Relaxed structures: F-43m GaSb(110) on P42/mnm MgH2(110)

3 cells of GaSb(110) on 4 of MgH2(110), with [001] along [001]; the film is strained by −2.2% and −2.5% in the plane and +1.5% along its normal. The learned potential PET-MAD placed the film on the substrate, for up to three pairs of terminations. DFT then relaxed up to 6 Å on each side of the interface, with the rest of the substrate held and the rest of the film rigid, and the same atoms of each slab alone.

The interface (33 Ga, 96 H, 48 Mg and 33 Sb atoms), relaxed in r2SCAN+rVV10:
210
Lattice="5.9754 0 0 0 12.6361 0 0 0 56" pbc="T T F"
H 0.012 6.309 6.912
H 2.999 6.309 6.912
H 0.012 12.627 6.912
H 2.999 12.627 6.912
Mg 1.504 6.31 8.008
Mg 4.491 6.31 8.008
Mg 1.504 12.628 8.008
Mg 4.491 12.628 8.008
H 1.497 1.965 8.143
H 4.485 1.965 8.143
H 1.497 4.335 8.122
H 4.485 4.335 8.122
H 1.497 8.283 8.143
H 4.485 8.283 8.143
H 1.497 10.653 8.122
H 4.485 10.653 8.122
Mg 0.005 3.152 8.37
Mg 2.992 3.152 8.37
Mg 0.005 9.47 8.37
Mg 2.992 9.47 8.37
H 0.001 6.309 9.426
H 2.989 6.309 9.426
H 0.001 12.627 9.426
H 2.989 12.627 9.426
H 0.001 3.158 10.212
H 2.989 3.158 10.212
H 0.001 9.476 10.212
H 2.989 9.476 10.212
Mg 0.002 6.312 11.341
Mg 2.99 6.312 11.341
Mg 0.002 12.63 11.341
Mg 2.99 12.63 11.341
H 1.495 1.239 11.409
H 4.482 1.239 11.409
Mg 1.494 3.153 11.448
Mg 4.481 3.153 11.448
H 1.495 5.068 11.415
H 4.482 5.068 11.415
H 1.495 7.557 11.409
H 4.482 7.557 11.409
Mg 1.494 9.471 11.448
Mg 4.481 9.471 11.448
H 1.495 11.386 11.415
H 4.482 11.386 11.415
H 0 3.159 12.625
H 2.988 3.159 12.625
H 0 9.477 12.625
H 2.988 9.477 12.625
H 0 0 13.317
H 2.988 0 13.317
H 0 6.318 13.317
H 2.988 6.318 13.317
Mg 1.494 0 14.55
Mg 4.481 0 14.55
H 1.494 1.926 14.55
H 4.481 1.926 14.55
Mg 0 3.159 14.55
Mg 2.988 3.159 14.55
H 1.494 4.392 14.55
H 4.481 4.392 14.55
Mg 1.494 6.318 14.55
Mg 4.481 6.318 14.55
H 1.494 8.244 14.55
H 4.481 8.244 14.55
Mg 0 9.477 14.55
Mg 2.988 9.477 14.55
H 1.494 10.71 14.55
H 4.481 10.71 14.55
H 0 0 15.784
H 2.988 0 15.784
H 0 6.318 15.784
H 2.988 6.318 15.784
H 0 3.159 16.476
H 2.988 3.159 16.476
H 0 9.477 16.476
H 2.988 9.477 16.476
Mg 0 0 17.709
Mg 2.988 0 17.709
H 1.494 1.233 17.709
H 4.481 1.233 17.709
Mg 1.494 3.159 17.709
Mg 4.481 3.159 17.709
H 1.494 5.085 17.709
H 4.481 5.085 17.709
Mg 0 6.318 17.709
Mg 2.988 6.318 17.709
H 1.494 7.551 17.709
H 4.481 7.551 17.709
Mg 1.494 9.477 17.709
Mg 4.481 9.477 17.709
H 1.494 11.403 17.709
H 4.481 11.403 17.709
H 0 3.159 18.943
H 2.988 3.159 18.943
H 0 9.477 18.943
H 2.988 9.477 18.943
H 0 0 19.635
H 2.988 0 19.635
H 0 6.318 19.635
H 2.988 6.318 19.635
H 4.5 8.249 20.817
H 1.482 8.256 20.841
Mg 2.997 9.481 20.824
H 4.496 10.728 20.832
Mg 4.476 0 20.883
H 1.488 1.936 20.939
H 4.488 1.933 20.901
Mg 2.996 3.156 20.895
Mg 5.97 3.171 20.877
H 1.502 4.385 20.939
H 4.476 4.387 20.899
Mg 1.498 6.34 20.885
Mg 4.479 6.33 20.866
Mg 5.972 9.485 20.855
H 1.484 10.723 20.856
Mg 1.495 12.631 20.895
H 5.961 0.074 22.121
H 5.965 6.252 22.056
H 3.002 6.384 22.081
H 2.991 0.021 22.151
H 3.043 9.509 22.663
H 5.96 9.491 22.793
H 3.046 3.093 22.907
H 5.946 3.158 22.936
H 4.348 5.114 23.826
H 1.388 7.506 23.779
H 1.612 5.057 23.904
Mg 1.555 9.424 23.897
H 1.417 11.384 23.92
Mg 5.954 0.038 24.033
Mg 1.526 3.183 23.987
Mg 0.012 6.174 23.957
Mg 3.002 6.476 24.031
H 4.631 7.497 24.035
Mg 4.492 9.43 24.023
H 4.539 11.388 24.044
H 1.514 1.254 24.149
Mg 2.981 12.533 24.123
H 4.405 1.297 24.164
Mg 4.5 3.283 24.186
H 2.999 9.165 25
H 0.088 9.33 25.405
H 2.973 2.894 25.642
H 5.653 0.505 25.909
Ga 0.202 4.796 26.521
Sb 2.116 6.783 26.759
Ga 0.9 9.135 26.935
Sb 2.446 11.298 26.851
Ga 0.699 0.514 27.151
Sb 1.945 2.854 27.175
Sb 5.174 4.879 29.012
Ga 3.527 6.919 28.981
Sb 5.139 9.035 28.969
Sb 5.127 0.645 29.231
Ga 3.675 2.797 29.206
Ga 3.631 11.157 29.151
Ga 0.57 9.027 31.221
Ga 0.673 0.635 31.338
Sb 2.127 2.779 31.315
Ga 0.613 4.901 31.25
Sb 2.184 6.976 31.256
Sb 2.137 11.125 31.297
Sb 5.146 0.649 33.467
Ga 3.615 2.756 33.467
Sb 5.146 4.861 33.467
Ga 3.615 6.968 33.467
Sb 5.146 9.073 33.467
Ga 3.615 11.18 33.467
Ga 0.627 0.65 35.66
Sb 2.158 2.755 35.66
Ga 0.627 4.862 35.66
Sb 2.158 6.967 35.66
Ga 0.627 9.074 35.66
Sb 2.158 11.179 35.66
Sb 5.146 0.649 37.853
Ga 3.615 2.756 37.853
Sb 5.146 4.861 37.853
Ga 3.615 6.968 37.853
Sb 5.146 9.073 37.853
Ga 3.615 11.18 37.853
Ga 0.627 0.65 40.046
Sb 2.158 2.755 40.046
Ga 0.627 4.862 40.046
Sb 2.158 6.967 40.046
Ga 0.627 9.074 40.046
Sb 2.158 11.179 40.046
Sb 5.146 0.649 42.239
Ga 3.615 2.756 42.24
Sb 5.146 4.861 42.239
Ga 3.615 6.968 42.24
Sb 5.146 9.073 42.239
Ga 3.615 11.18 42.24
Ga 0.642 0.655 44.41
Ga 0.642 4.867 44.41
Ga 0.642 9.079 44.41
Sb 2.182 2.761 44.454
Sb 2.182 6.973 44.454
Sb 2.182 11.185 44.454
Sb 5.132 0.661 46.575
Sb 5.132 4.873 46.575
Sb 5.132 9.085 46.575
Ga 3.58 2.768 46.728
Ga 3.58 6.98 46.728
Ga 3.58 11.193 46.728
Ga 1.092 0.654 48.312
Ga 1.092 4.866 48.312
Ga 1.092 9.078 48.312
Sb 2.385 2.76 49.112
Sb 2.385 6.972 49.112
Sb 2.385 11.184 49.112

The strained slab of F-43m GaSb(110) alone (33 Ga and 33 Sb atoms), relaxed in r2SCAN+rVV10:
66
Lattice="5.9754 0 0 0 12.6361 0 0 0 35.84" pbc="T T F"
Sb 2.39 2.767 6.653
Sb 2.391 6.979 6.654
Sb 2.39 11.191 6.653
Ga 1.089 0.661 7.448
Ga 1.089 4.873 7.448
Ga 1.089 9.085 7.449
Ga 3.575 2.77 9.046
Ga 3.576 6.982 9.047
Ga 3.576 11.194 9.046
Sb 5.13 0.664 9.192
Sb 5.13 4.875 9.193
Sb 5.131 9.088 9.193
Sb 2.179 2.767 11.312
Sb 2.178 6.979 11.312
Sb 2.179 11.191 11.312
Ga 0.64 0.661 11.37
Ga 0.64 4.873 11.37
Ga 0.64 9.085 11.37
Sb 5.142 0.658 13.534
Ga 3.612 2.765 13.535
Sb 5.142 4.87 13.534
Ga 3.612 6.977 13.535
Sb 5.142 9.082 13.534
Ga 3.612 11.189 13.535
Ga 0.624 0.659 15.728
Sb 2.155 2.764 15.728
Ga 0.624 4.871 15.728
Sb 2.155 6.976 15.728
Ga 0.624 9.083 15.728
Sb 2.155 11.188 15.728
Sb 5.142 0.658 17.921
Ga 3.612 2.765 17.921
Sb 5.142 4.87 17.921
Ga 3.612 6.977 17.921
Sb 5.142 9.082 17.921
Ga 3.612 11.189 17.921
Ga 0.624 0.659 20.114
Sb 2.155 2.764 20.114
Ga 0.624 4.871 20.114
Sb 2.155 6.976 20.114
Ga 0.624 9.083 20.114
Sb 2.155 11.188 20.114
Sb 5.142 0.658 22.307
Ga 3.612 2.765 22.307
Sb 5.142 4.87 22.307
Ga 3.612 6.977 22.307
Sb 5.142 9.082 22.307
Ga 3.612 11.189 22.307
Ga 0.639 0.664 24.478
Sb 2.178 2.769 24.522
Ga 0.639 4.876 24.478
Sb 2.178 6.981 24.522
Ga 0.639 9.088 24.478
Sb 2.178 11.193 24.522
Sb 5.129 0.669 26.643
Sb 5.129 4.881 26.643
Sb 5.129 9.094 26.643
Ga 3.577 2.777 26.796
Ga 3.577 6.989 26.796
Ga 3.577 11.201 26.796
Ga 1.089 0.663 28.38
Ga 1.089 4.875 28.38
Ga 1.089 9.087 28.38
Sb 2.382 2.769 29.18
Sb 2.382 6.981 29.18
Sb 2.382 11.193 29.18
